Relaxed structures from a DFT study of F on Te's site at the coherent twin boundary on (111) in ZnTe (F-43m)

They can include metastable forms and reference structures, such as a clean host or a free molecule. Learned potentials proposed many of the starting structures, and made any amorphous part.

A guest at one site (FTe119Zn120, charge +1), relaxed in r2SCAN:
240
Lattice="12.9704 -7.4884 0 0 14.9769 0 0 0 35.3345" pbc="T T T"
Te 6.486 -3.745 2.628
Te 10.811 -3.745 2.627
Te 0.002 -0.001 2.627
Te 4.324 0 2.627
Te 8.648 -0.001 2.626
Te 2.164 3.744 2.628
Te 6.486 3.743 2.627
Te 10.811 3.743 2.628
Te 0.002 7.488 2.627
Te 4.325 7.488 2.626
Te 8.649 7.488 2.627
Te 2.162 11.232 2.627
Zn 8.649 -4.993 3.5
Zn 2.164 -1.249 3.502
Zn 6.486 -1.248 3.501
Zn 10.81 -1.248 3.499
Zn 0.002 2.496 3.5
Zn 4.326 2.495 3.504
Zn 8.648 2.494 3.5
Zn 2.164 6.241 3.5
Zn 6.486 6.239 3.499
Zn 10.81 6.239 3.5
Zn 0.002 9.983 3.504
Zn 4.324 9.984 3.501
Te 8.648 -4.993 6.154
Te 2.165 -1.25 6.156
Te 6.488 -1.247 6.154
Te 10.811 -1.247 6.152
Te 0.004 2.495 6.154
Te 4.328 2.494 6.158
Te 8.649 2.493 6.154
Te 2.166 6.24 6.153
Te 6.486 6.238 6.152
Te 10.811 6.237 6.154
Te 0.004 9.982 6.158
Te 4.324 9.982 6.154
Zn 10.811 -6.242 7.024
Zn 4.329 -2.499 7.028
Zn 8.65 -2.496 7.028
Zn 2.166 1.246 7.031
Zn 6.49 1.247 7.04
Zn 10.811 1.248 7.034
Zn 0.003 4.994 7.024
Zn 4.325 4.991 7.034
Zn 8.647 4.989 7.025
Zn 2.165 8.732 7.04
Zn 6.486 8.734 7.028
Zn 0.003 12.478 7.031
Te 10.811 -6.242 9.694
Te 4.339 -2.505 9.696
Te 8.651 -2.493 9.694
Te 2.168 1.246 9.702
Te 6.496 1.249 9.708
Te 10.812 1.247 9.701
Te 0.003 5.002 9.692
Te 4.326 4.99 9.701
Te 8.639 4.985 9.692
Te 2.166 8.727 9.708
Te 6.484 8.732 9.694
Te 0.005 12.476 9.702
Zn 0.003 2.511 10.543
Zn 10.797 6.23 10.543
Zn 8.644 -4.991 10.551
Zn 2.181 -1.26 10.552
Zn 6.493 -1.247 10.583
Zn 10.809 -1.248 10.58
Zn 4.332 2.496 10.577
Zn 8.659 2.496 10.594
Zn 2.168 6.23 10.594
Zn 6.485 6.24 10.58
Zn 0.004 9.976 10.577
Zn 4.326 9.977 10.583
Te 8.624 -4.979 13.208
Te 2.215 -1.279 13.229
Te 6.497 -1.246 13.237
Te 10.811 -1.245 13.234
Te 0.001 2.545 13.221
Te 4.34 2.501 13.233
Te 6.484 6.237 13.234
Te 10.767 6.215 13.221
Te 0.004 9.968 13.233
Te 4.327 9.973 13.237
Te 8.67 2.506 13.251
Te 2.165 6.216 13.251
Zn 0.007 -0.004 13.527
Zn 6.469 -3.735 14.128
Zn 10.761 -3.741 14.084
Zn 4.36 0.025 14.124
Zn 8.653 0.008 14.129
Zn 6.503 3.743 14.127
Zn 0.011 7.473 14.127
Zn 4.32 7.478 14.129
Zn 8.621 7.528 14.084
Zn 2.159 11.188 14.124
Zn 2.199 3.731 14.163
Zn 10.838 3.718 14.163
Te 10.817 -3.692 16.743
Te 8.606 7.455 16.743
Te 6.519 -3.764 16.772
Te 4.331 -0.039 16.763
Te 8.673 0.062 16.775
Te 2.102 3.553 16.798
Te 6.492 3.746 16.772
Te 10.944 3.891 16.798
Te 4.283 7.435 16.775
Te 0.002 7.482 16.772
Te 2.2 11.246 16.763
F 0.661 -0.381 17.294
Zn 4.372 -2.524 17.662
Zn 8.643 -2.434 17.661
Zn 2.087 0.967 17.708
Zn 6.475 1.256 17.664
Zn 10.857 1.34 17.655
Zn 4.268 4.905 17.655
Zn 0.051 4.983 17.674
Zn 8.68 4.952 17.674
Zn 2.15 8.741 17.664
Zn 6.429 8.709 17.661
Zn 0.206 12.686 17.708
Zn 10.317 -5.956 17.854
Te 4.322 -2.495 20.306
Te 8.646 -2.487 20.301
Te 12.967 -2.483 20.306
Te 2.138 1.219 20.322
Te 6.478 1.246 20.303
Te 10.81 1.269 20.295
Te 4.306 4.981 20.295
Te 8.634 4.988 20.306
Te 2.16 8.744 20.303
Te 6.477 8.733 20.301
Te 0.014 12.516 20.323
Te 10.812 -6.242 20.353
Zn 8.619 -4.976 21.214
Zn 6.478 -1.247 21.198
Zn 10.803 -1.229 21.188
Zn 0.02 2.529 21.207
Zn 4.314 2.489 21.183
Zn 8.639 2.491 21.197
Zn 2.162 6.25 21.197
Zn 6.465 6.236 21.188
Zn 10.79 6.206 21.207
Zn 0.002 9.997 21.183
Zn 4.319 9.991 21.198
Zn 2.174 -1.255 21.251
Te 8.637 -4.987 23.842
Te 12.964 -4.99 23.838
Te 6.484 -1.245 23.835
Te 10.807 -1.24 23.826
Te 4.313 2.494 23.824
Te 8.642 2.498 23.833
Te 12.968 2.506 23.824
Te 2.158 6.244 23.833
Te 6.477 6.239 23.826
Te 10.804 6.245 23.838
Te 4.32 9.985 23.835
Te 2.168 -1.251 23.871
Zn 6.474 -3.737 24.733
Zn 10.803 -3.734 24.725
Zn -0.001 0.001 24.733
Zn 4.33 0.007 24.74
Zn 8.645 0.002 24.728
Zn 12.967 0.009 24.721
Zn 2.16 3.749 24.727
Zn 6.476 3.743 24.72
Zn 10.804 3.744 24.727
Zn 4.32 7.489 24.728
Zn 8.635 7.488 24.725
Zn 2.159 11.224 24.74
Te 12.967 -7.486 27.38
Te 6.481 -3.742 27.38
Te 10.806 -3.741 27.374
Te 4.324 0.004 27.385
Te 8.645 0.002 27.376
Te 12.968 0.003 27.371
Te 2.159 3.746 27.375
Te 6.481 3.745 27.371
Te 10.806 3.746 27.375
Te 4.322 7.489 27.376
Te 8.643 7.49 27.374
Te 2.159 11.231 27.385
Zn 8.644 -4.99 28.264
Zn 12.968 -4.988 28.265
Zn 2.16 -1.247 28.267
Zn 6.486 -1.246 28.27
Zn 10.808 -1.245 28.264
Zn 4.322 2.501 28.268
Zn 8.643 2.498 28.263
Zn 12.966 2.496 28.268
Zn 2.158 6.243 28.263
Zn 6.482 6.24 28.264
Zn 10.804 6.242 28.265
Zn 4.322 9.984 28.27
Te 8.647 -4.992 30.905
Te 2.161 -1.247 30.908
Te 6.485 -1.247 30.91
Te 10.808 -1.247 30.905
Te -0.001 2.498 30.906
Te 4.322 2.499 30.908
Te 8.645 2.497 30.904
Te 12.968 2.496 30.908
Te 2.16 6.242 30.904
Te 6.484 6.241 30.905
Te 10.807 6.241 30.906
Te 4.323 9.985 30.91
Zn 10.808 -6.24 31.787
Zn 4.323 -2.495 31.789
Zn 8.647 -2.496 31.788
Zn 2.161 1.249 31.787
Zn 6.484 1.25 31.788
Zn 10.806 1.249 31.788
Zn -0.001 4.994 31.787
Zn 4.322 4.995 31.787
Zn 8.645 4.992 31.788
Zn 12.969 4.993 31.787
Zn 2.16 8.737 31.788
Zn 6.486 8.736 31.787
Te 10.809 -6.241 34.433
Te 4.324 -2.496 34.435
Te 8.648 -2.497 34.434
Te 2.162 1.249 34.434
Te 6.485 1.248 34.434
Te 10.808 1.248 34.434
Te 0.001 4.993 34.434
Te 4.324 4.993 34.434
Te 8.647 4.992 34.434
Te 2.162 8.737 34.434
Te 6.486 8.736 34.433
Te 0 12.481 34.434
Zn 6.486 -3.744 35.312
Zn 10.81 -3.744 35.311
Zn 0.001 0 35.312
Zn 4.323 0 35.312
Zn 8.647 0 35.311
Zn 2.162 3.745 35.312
Zn 6.485 3.744 35.312
Zn 10.809 3.744 35.312
Zn 0 7.489 35.311
Zn 4.324 7.489 35.311
Zn 8.648 7.488 35.311
Zn 2.161 11.233 35.312
